Relaxed structures: I-42d CaGeN2(001) on Pm-3m SrTiO3(100)

1 cell of CaGeN2(001) on 2 of SrTiO3(100), with [010] along [011]; the film is strained by +1.5% and +1.5% in the plane and −2.2% along its normal. The learned potential PET-MAD placed the film on the substrate, for up to three pairs of terminations. DFT then relaxed up to 6 Å on each side of the interface, with the rest of the substrate held and the rest of the film rigid, and the same atoms of each slab alone.

The interface (11 Ca, 11 Ge, 22 N, 30 O, 10 Sr and 10 Ti atoms), relaxed in r2SCAN+rVV10:
94
Lattice="3.902 3.902 0 -3.902 3.902 0 0 0 51.2" pbc="T T F"
O 1.948 1.948 6.816
O 1.948 5.85 6.816
Sr -3.898 3.904 7.024
Sr 0.004 3.904 7.024
Ti -1.95 1.952 8.716
Ti 1.952 1.952 8.716
O -0.001 1.949 8.762
O -1.952 3.9 8.761
O 1.95 3.9 8.761
O -0.001 5.851 8.762
O 1.95 1.949 10.727
O 1.95 5.851 10.727
Sr -3.9 3.903 10.77
Sr 0.002 3.903 10.77
Ti -1.951 1.951 12.662
O 0 1.951 12.662
Ti 1.951 1.951 12.662
O -1.951 3.902 12.662
O 1.951 3.902 12.662
O 0 5.853 12.662
Sr 0 0 14.613
O -1.951 1.951 14.613
O 1.951 1.951 14.613
Sr 0 3.902 14.613
Ti -1.951 1.951 16.564
O 0 1.951 16.564
Ti 1.951 1.951 16.564
O -1.951 3.902 16.564
O 1.951 3.902 16.564
O 0 5.853 16.564
Sr 0 0 18.515
O -1.951 1.951 18.515
O 1.951 1.951 18.515
Sr 0 3.902 18.515
O 0.016 1.965 20.345
Ti 1.919 1.967 20.406
Ti -1.931 1.971 20.542
O -1.966 3.914 20.493
O 1.976 3.877 20.466
O -0.015 5.841 20.585
Sr -0.006 0.021 22.367
O -1.726 1.897 22.39
Sr 0.038 3.941 22.389
O 1.63 1.943 22.495
O -0.022 5.978 23.963
O -1.551 3.849 24.314
Ti -1.85 5.84 24.262
O 1.755 3.829 24.485
Ti 1.845 5.922 24.598
O 0.297 1.517 25.248
N 1.198 6.233 26.239
Ca 0.387 3.901 26.433
Ge -3.339 4.077 26.581
N -1.768 4.607 27.401
N 2.866 3.961 27.479
Ge -1.468 6.22 28.273
Ca -1.631 2.207 28.388
N 0.709 2.678 28.957
N 0.021 5.915 29.345
Ge 0.393 4.211 29.999
Ca -3.494 4.258 29.988
N -1.224 3.842 30.86
N 2.05 4.497 30.855
Ge -1.515 2.224 31.737
Ca -1.516 6.127 31.737
N 0.119 1.91 32.603
N 0.752 6.441 32.604
Ge -3.467 4.175 33.465
Ca 0.436 4.176 33.465
N 2.7 3.86 34.328
N -1.829 4.491 34.329
Ca -1.516 2.225 35.192
Ge -1.515 6.126 35.192
N 0.752 2.538 36.059
N 0.119 5.812 36.059
Ca -3.466 4.176 36.92
Ge 0.435 4.175 36.92
N -1.202 3.86 37.783
N 2.073 4.491 37.784
Ge -1.515 2.224 38.648
Ca -1.516 6.127 38.647
N 0.106 1.905 39.547
N 0.745 6.439 39.478
Ge -3.487 4.142 40.372
Ca 0.42 4.189 40.374
N 2.659 3.782 41.155
N -1.907 4.447 41.332
Ca -1.405 2.204 42.102
Ge -1.533 6.099 42.11
N 0.777 2.625 43.014
N 0.084 5.771 42.953
Ge 0.944 4.321 43.724
Ca -3.435 4.149 43.956
N 2.402 5.018 44.358

The strained slab of I-42d CaGeN2(001) alone (11 Ca, 11 Ge and 22 N atoms), relaxed in r2SCAN+rVV10:
44
Lattice="3.902 3.902 0 -3.902 3.902 0 0 0 32" pbc="T T F"
N 1.3 6.098 6.858
Ca 0.456 4.124 7.244
Ge -3.274 3.674 7.469
N 2.838 3.844 8.2
N -1.813 4.521 8.234
Ca -1.507 2.109 9.093
Ge -1.494 6.139 9.079
N 0.749 2.61 9.852
N 0.081 5.849 10.053
Ca -3.42 4.185 10.811
Ge 0.443 4.187 10.816
N 2.107 4.49 11.648
N -1.164 3.852 11.707
Ge -1.473 2.211 12.541
Ca -1.474 6.114 12.541
N 0.162 1.897 13.408
N 0.795 6.427 13.408
Ge -3.425 4.162 14.27
Ca 0.478 4.162 14.269
N 2.742 3.847 15.133
N -1.787 4.478 15.133
Ca -1.474 2.212 15.997
Ge -1.473 6.113 15.997
N 0.795 2.525 16.863
N 0.162 5.799 16.863
Ca -3.424 4.162 17.725
Ge 0.477 4.162 17.725
N -1.16 3.847 18.588
N 2.115 4.478 18.588
Ge -1.473 2.211 19.452
Ca -1.474 6.114 19.452
N 0.787 6.426 20.282
N 0.148 1.892 20.352
Ge -3.445 4.129 21.176
Ca 0.463 4.175 21.179
N 2.702 3.768 21.959
N -1.865 4.434 22.137
Ca -1.362 2.191 22.907
Ge -1.49 6.085 22.915
N 0.819 2.612 23.819
N 0.126 5.758 23.757
Ge 0.987 4.308 24.529
Ca -3.392 4.136 24.76
N 2.444 5.005 25.163

The interface (11 Ca, 11 Ge, 22 N, 30 O, 10 Sr and 10 Ti atoms), relaxed in r2SCAN+rVV10:
94
Lattice="3.902 3.902 0 -3.902 3.902 0 0 0 50.4" pbc="T T F"
O 0.046 1.98 6.539
O -1.913 3.937 6.533
O 1.989 3.937 6.533
O 0.046 5.881 6.539
Ti 1.89 1.905 6.626
Ti 1.89 5.806 6.626
Sr -0.035 3.886 8.367
Sr 3.867 3.886 8.367
O -1.932 1.957 8.467
O -1.932 5.859 8.467
Ti 1.908 1.948 10.435
O 0.022 1.952 10.417
O -1.923 3.902 10.418
O 1.979 3.902 10.418
Ti 1.908 5.85 10.435
O 0.022 5.854 10.417
Sr 0 0 12.357
O -1.951 1.951 12.357
O 1.951 1.951 12.357
Sr 0 3.902 12.357
Ti -1.951 1.951 14.308
O 0 1.951 14.308
Ti 1.951 1.951 14.308
O -1.951 3.902 14.308
O 1.951 3.902 14.308
O 0 5.853 14.308
Sr 0 0 16.259
O -1.951 1.951 16.259
O 1.951 1.951 16.259
Sr 0 3.902 16.259
Ti -1.951 1.951 18.21
O 0 1.951 18.21
Ti 1.951 1.951 18.21
O -1.951 3.902 18.21
O 1.951 3.902 18.21
O 0 5.853 18.21
O 1.927 2.019 20.144
Sr 3.895 3.904 20.115
Sr 0.023 3.899 20.15
O 1.967 5.779 20.167
O -1.984 3.896 21.915
Ti -1.929 1.987 22.088
O -0.023 1.997 22.149
Ti -1.915 5.825 22.146
O 0 5.832 22.071
O 1.954 3.918 22.223
Sr -3.889 3.897 23.836
Sr 0.097 3.895 24.034
O -1.926 5.602 24.017
O -2.054 2.258 24.151
N 2.643 4.078 25.873
Ge -1.829 1.839 26.003
Ca 1.949 2.043 26.247
N -0.346 2.837 26.51
N 0.492 5.852 27
Ge -0.018 4.19 27.72
Ca 3.731 4.046 27.889
N -1.725 4.507 28.494
N 1.431 3.804 28.832
Ge 1.814 2.125 29.533
Ca -2.113 2.173 29.498
N 0.165 1.748 30.337
N -0.451 6.317 30.403
Ge -0.118 0.151 31.249
Ca -0.119 4.053 31.249
N -2.386 3.739 32.115
N 2.149 4.367 32.116
Ge -2.07 2.102 32.977
Ca 1.833 2.102 32.977
N -0.432 2.417 33.841
N 0.195 5.688 33.84
Ca -0.119 0.151 34.704
Ge -0.118 4.053 34.704
N 1.516 3.739 35.571
N -1.753 4.367 35.571
Ca -2.069 2.102 36.432
Ge 1.832 2.102 36.433
N 0.195 1.786 37.296
N -0.432 6.319 37.296
Ge -0.118 0.151 38.16
Ca -0.119 4.053 38.16
N 2.141 4.366 38.99
N -2.399 3.734 39.059
Ca 1.817 2.115 39.886
Ge 1.812 5.971 39.884
N 0.154 5.61 40.667
N -0.51 2.374 40.844
Ca -0.008 0.13 41.615
Ge -0.136 4.025 41.622
N 1.481 3.697 42.465
N -1.728 4.454 42.527
Ge -1.561 6.149 43.236
Ca -2.038 2.075 43.468
N -0.103 6.847 43.87
